Relaxed crystal structures

Ti6V7C12 (R-3), relaxed in r2SCAN:
{"group": "R-3", "cell": {"a": 10.747, "c": 7.313}, "sites": [["Ti", "18f", 0.1849, 0.0522, 0.1756], ["V", "3b", 0, 0, 0.5], ["V", "18f", 0.2303, 0.92, 0.5015], ["C", "18f", 0.2324, 0.9223, 0.001], ["C", "18f", 0.8191, 0.9477, 0.3377]]}

Ti6C5H (C2/m), no spin, relaxed in r2SCAN:
{"group": "C2/m", "cell": {"a": 5.323, "b": 9.179, "c": 5.305, "beta": 109.6}, "sites": [["Ti", "4i", 0.236, 0, 0.2652], ["Ti", "8j", 0.263, 0.3236, 0.2554], ["C", "4g", 0, 0.1675, 0], ["C", "2c", 0, 0, 0.5], ["C", "4h", 0, 0.3342, 0.5], ["H", "2b", 0, 0.5, 0]]}

Sc6V7C12 (R-3), relaxed in r2SCAN:
{"group": "R-3", "cell": {"a": 11.063, "c": 7.529}, "sites": [["Sc", "18f", 0.1825, 0.0539, 0.1734], ["V", "3b", 0, 0, 0.5], ["V", "18f", 0.2305, 0.9217, 0.4977], ["C", "18f", 0.2381, 0.9253, 0.0088], ["C", "18f", 0.8146, 0.9464, 0.3466]]}

Sc9V6C14 (C2/m), relaxed in r2SCAN:
{"group": "C2/m", "cell": {"a": 5.676, "b": 9.83, "c": 12.043, "beta": 99.04}, "sites": [["Sc", "4i", 0.3839, 0, 0.1112], ["Sc", "8j", 0.3638, 0.3266, 0.1112], ["Sc", "2d", 0, 0.5, 0.5], ["Sc", "4h", 0, 0.1665, 0.5], ["V", "4i", 0.1022, 0, 0.3063], ["V", "8j", 0.1032, 0.3333, 0.3099], ["C", "4g", 0, 0.3333, 0], ["C", "4i", 0.7469, 0, 0.2419], ["C", "8j", 0.7473, 0.3332, 0.2417], ["C", "4i", 0.7924, 0, 0.3753], ["C", "8j", 0.7915, 0.3336, 0.3752]]}

Lu9V6C14 (C2/m), relaxed in r2SCAN:
{"group": "C2/m", "cell": {"a": 5.808, "b": 10.06, "c": 12.492, "beta": 98.92}, "sites": [["Lu", "4i", 0.3804, 0, 0.1137], ["Lu", "8j", 0.3665, 0.3286, 0.1137], ["Lu", "2d", 0, 0.5, 0.5], ["Lu", "4h", 0, 0.1666, 0.5], ["V", "4i", 0.1026, 0, 0.3075], ["V", "8j", 0.1035, 0.3333, 0.3107], ["C", "4g", 0, 0.3335, 0], ["C", "4i", 0.7474, 0, 0.2467], ["C", "8j", 0.7495, 0.3326, 0.2465], ["C", "4i", 0.7917, 0, 0.3733], ["C", "8j", 0.7908, 0.3336, 0.3732]]}

Sc12V8C19 (R-3m), relaxed in r2SCAN:
{"group": "R-3m", "cell": {"a": 6.555, "c": 35.667}, "sites": [["Sc", "18h", 0.8278, 0.1722, 0.0367], ["Sc", "6c", 0, 0, 0.3689], ["Sc", "3b", 0, 0, 0.5], ["Sc", "9d", 0.5, 0, 0.5], ["V", "18h", 0.4995, 0.5005, 0.1031], ["V", "6c", 0, 0, 0.1021], ["C", "9e", 0.5, 0, 0], ["C", "18h", 0.167, 0.833, 0.0807], ["C", "6c", 0, 0, 0.2526], ["C", "18h", 0.1663, 0.8337, 0.1252], ["C", "6c", 0, 0, 0.2083]]}

Sc3V11C12 (R-3), relaxed in r2SCAN:
{"group": "R-3", "cell": {"a": 15.82, "c": 7.398}, "sites": [["Sc", "18f", 0.1226, 0.0226, 0.1752], ["V", "18f", 0.6292, 0.022, 0.1766], ["V", "18f", 0.1227, 0.5168, 0.1796], ["V", "18f", 0.6261, 0.526, 0.1803], ["V", "3b", 0, 0, 0.5], ["V", "9d", 0.5, 0, 0.5], ["C", "18f", 0.1486, 0.9269, 0.0022], ["C", "18f", 0.8723, 0.9732, 0.3441], ["C", "18f", 0.3578, 0.071, 0.0013], ["C", "18f", 0.2851, 0.8618, 0.0101]]}

Sc2V2C3 (C2/m), relaxed in r2SCAN:
{"group": "C2/m", "cell": {"a": 10.788, "b": 3.226, "c": 5.282, "beta": 110.02}, "sites": [["Sc", "4i", 0.3833, 0, 0.6937], ["V", "4i", 0.1465, 0, 0.8593], ["C", "2a", 0, 0, 0], ["C", "4i", 0.2741, 0, 0.2411]]}

Sc11V8C19 (R3m), relaxed in r2SCAN:
{"group": "R3m", "cell": {"a": 6.55, "c": 35.663}, "sites": [["Sc", "9b", 0.828, 0.172, 0.0367], ["Sc", "9b", 0.1746, 0.8254, 0.9659], ["Sc", "3a", 0, 0, 0.631], ["Sc", "3a", 0, 0, 0.5006], ["Sc", "9b", 0.5, 0.5, 0.501], ["V", "9b", 0.4975, 0.5025, 0.1023], ["V", "9b", 0.5002, 0.4998, 0.8982], ["V", "3a", 0, 0, 0.1043], ["V", "3a", 0, 0, 0.8995], ["C", "9b", 0.5061, 0.4939, 1.0001], ["C", "9b", 0.1631, 0.8369, 0.0836], ["C", "9b", 0.8328, 0.1672, 0.9201], ["C", "3a", 0, 0, 0.2537], ["C", "3a", 0, 0, 0.7478], ["C", "9b", 0.1678, 0.8322, 0.1276], ["C", "9b", 0.8337, 0.1663, 0.8759], ["C", "3a", 0, 0, 0.2094], ["C", "3a", 0, 0, 0.7916]]}

Hf3V11C12 (R-3), relaxed in r2SCAN:
{"group": "R-3", "cell": {"a": 15.894, "c": 7.443}, "sites": [["Hf", "18f", 0.1248, 0.0224, 0.1777], ["V", "18f", 0.6286, 0.021, 0.1821], ["V", "18f", 0.122, 0.5165, 0.1796], ["V", "18f", 0.6264, 0.5267, 0.1786], ["V", "3b", 0, 0, 0.5], ["V", "9d", 0.5, 0, 0.5], ["C", "18f", 0.1486, 0.926, 0.0024], ["C", "18f", 0.872, 0.9735, 0.3435], ["C", "18f", 0.358, 0.0709, -0.0014], ["C", "18f", 0.2853, 0.862, 0.0093]]}

Hf6C5 (C2/m), no spin, relaxed in r2SCAN:
{"group": "C2/m", "cell": {"a": 5.689, "b": 9.838, "c": 5.692, "beta": 109.54}, "sites": [["Hf", "4i", 0.2396, 0, 0.2618], ["Hf", "8j", 0.2592, 0.3262, 0.2538], ["C", "4g", 0, 0.1666, 0], ["C", "2c", 0, 0, 0.5], ["C", "4h", 0, 0.332, 0.5]]}

Hf6C5H (C2/m), no spin, relaxed in r2SCAN:
{"group": "C2/m", "cell": {"a": 5.699, "b": 9.833, "c": 5.684, "beta": 109.54}, "sites": [["Hf", "4i", 0.2371, 0, 0.2643], ["Hf", "8j", 0.2621, 0.3243, 0.2554], ["C", "4g", 0, 0.1674, 0], ["C", "2c", 0, 0, 0.5], ["C", "4h", 0, 0.3332, 0.5], ["H", "2b", 0, 0.5, 0]]}

Sc3V11C12 (P-1), relaxed in r2SCAN:
{"group": "P-1", "cell": {"a": 9.428, "b": 9.515, "c": 9.527, "alpha": 113.71, "beta": 113.39, "gamma": 113.14}, "sites": [["Sc", "1h", 0.5, 0.5, 0.5], ["Sc", "1b", 0, 0, 0.5], ["Sc", "1c", 0, 0.5, 0], ["Sc", "1d", 0.5, 0, 0], ["Sc", "2i", 0.2805, 0.0749, 0.1458], ["V", "2i", 0.1669, 0.3161, 0.0756], ["V", "2i", 0.0831, 0.172, 0.3215], ["V", "2i", 0.8095, 0.5757, 0.1637], ["V", "2i", 0.6657, 0.8119, 0.0853], ["V", "2i", 0.5768, 0.6642, 0.3021], ["V", "2i", 0.3154, 0.5801, 0.6712], ["V", "2i", 0.1636, 0.8104, 0.5747], ["V", "2i", 0.0754, 0.6615, 0.8089], ["V", "2i", 0.8101, 0.0791, 0.6626], ["V", "2i", 0.6652, 0.3111, 0.5759], ["V", "2i", 0.5799, 0.1641, 0.8115], ["C", "2i", 0.2036, 0.4261, 0.3567], ["C", "2i", 0.3547, 0.2062, 0.4384], ["C", "2i", 0.4292, 0.3647, 0.2004], ["C", "2i", 0.7031, 0.9281, 0.3547], ["C", "2i", 0.8507, 0.6993, 0.4191], ["C", "2i", 0.9253, 0.8518, 0.2036], ["C", "2i", 0.1973, 0.918, 0.8384], ["C", "2i", 0.3531, 0.7037, 0.9262], ["C", "2i", 0.4177, 0.8477, 0.6972], ["C", "2i", 0.7015, 0.4217, 0.8543], ["C", "2i", 0.8599, 0.213, 0.9296], ["C", "2i", 0.9258, 0.3561, 0.7039]]}

Sc3V11C12 (Cm), relaxed in r2SCAN:
{"group": "Im", "cell": {"a": 7.881, "b": 9.415, "c": 7.791, "beta": 90.49}, "sites": [["Sc", "2a", 0, 0, 0], ["Sc", "4b", -0.0147, 0.3362, -0.0162], ["V", "2a", 0.6349, 0, 0.1605], ["V", "2a", 0.8174, 0, 0.6222], ["V", "2a", 0.3601, 0, 0.8133], ["V", "4b", 0.1657, 0.3347, 0.3555], ["V", "4b", 0.6194, 0.3402, 0.154], ["V", "4b", 0.8134, 0.3383, 0.6255], ["V", "4b", 0.3654, 0.326, 0.8149], ["C", "2a", 0.4075, 0, 0.2515], ["C", "2a", 0.7414, 0, 0.3868], ["C", "2a", 0.5892, 0, 0.7143], ["C", "2a", 0.2615, 0, 0.5878], ["C", "4b", 0.3922, 0.3307, 0.2568], ["C", "4b", 0.7188, 0.3365, 0.3887], ["C", "4b", 0.5912, 0.332, 0.724], ["C", "4b", 0.2632, 0.3292, 0.5864]]}

ScV4C4 (I4/m), relaxed in r2SCAN:
{"group": "I4/m", "cell": {"a": 7.863, "c": 3.139}, "sites": [["Sc", "2a", 0, 0, 0], ["V", "8h", 0.1739, 0.3701, 0], ["C", "8h", 0.4018, 0.2695, 0]]}

Sc3V11C12 (C2/m), relaxed in r2SCAN:
{"group": "C2/m", "cell": {"a": 9.563, "b": 4.152, "c": 13.555, "beta": 98.32}, "sites": [["Sc", "2a", 0, 0, 0], ["Sc", "4i", 0.8579, 0, 0.2893], ["V", "4i", 0.7196, 0, 0.0787], ["V", "4i", 0.431, 0, 0.1297], ["V", "4i", 0.1207, 0, 0.2107], ["V", "4i", 0.5911, 0, 0.3603], ["V", "4i", 0.2855, 0, 0.4384], ["V", "2c", 0, 0, 0.5], ["C", "2b", 0, 0.5, 0], ["C", "4i", 0.2227, 0, 0.0783], ["C", "4i", 0.9272, 0, 0.144], ["C", "4i", 0.6353, 0, 0.2143], ["C", "4i", 0.0816, 0, 0.359], ["C", "4i", 0.7843, 0, 0.4338], ["C", "2d", 0, 0.5, 0.5]]}

ScV4C4 (I4/m), relaxed in r2SCAN:
{"group": "I4/m", "cell": {"a": 6.808, "c": 4.091}, "sites": [["Sc", "2a", 0, 0, 0], ["V", "8h", 0.8285, 0.6187, 0], ["C", "8h", 0.3101, 0.1061, 0]]}
